Relaxed structures from a DFT study of the gas-phase oxidative addition RhCp + H2O → RhHCp(OH)

They can include metastable forms and fragments. Learned potentials proposed many of the starting structures.

A free molecule (5 C, 7 H, 1 O and 1 Rh atoms, singlet), relaxed in ωB97X-D3(BJ):
14
pbc="F F F"
Rh -0.008 0.942 -0.142
C 0.935 -0.642 0.914
H 1.698 -0.463 1.671
C 1.169 -0.824 -0.478
H 2.129 -0.763 -0.987
C -0.108 -0.954 -1.094
H -0.294 -1.059 -2.162
C -1.117 -1.052 -0.046
H -2.189 -1.164 -0.21
C -0.482 -0.861 1.176
H -0.961 -0.796 2.153
H 1.029 1.892 -0.829
O -1.098 2.466 0.183
H -0.703 3.279 -0.15

The reactants' complex (5 C, 7 H, 1 O and 1 Rh atoms, triplet), relaxed in ωB97X-D3(BJ):
14
pbc="F F F"
Rh -0.656 -0.358 0.67
C -0.563 0.436 -1.458
H -1.379 0.961 -1.954
C 0.526 1.043 -0.765
H 0.678 2.114 -0.628
C 1.396 0.009 -0.307
H 2.333 0.149 0.231
C 0.845 -1.245 -0.718
H 1.297 -2.225 -0.564
C -0.369 -0.982 -1.433
H -0.996 -1.724 -1.927
O -1.299 0.477 2.692
H -0.901 -0.016 3.421
H -0.914 1.361 2.74
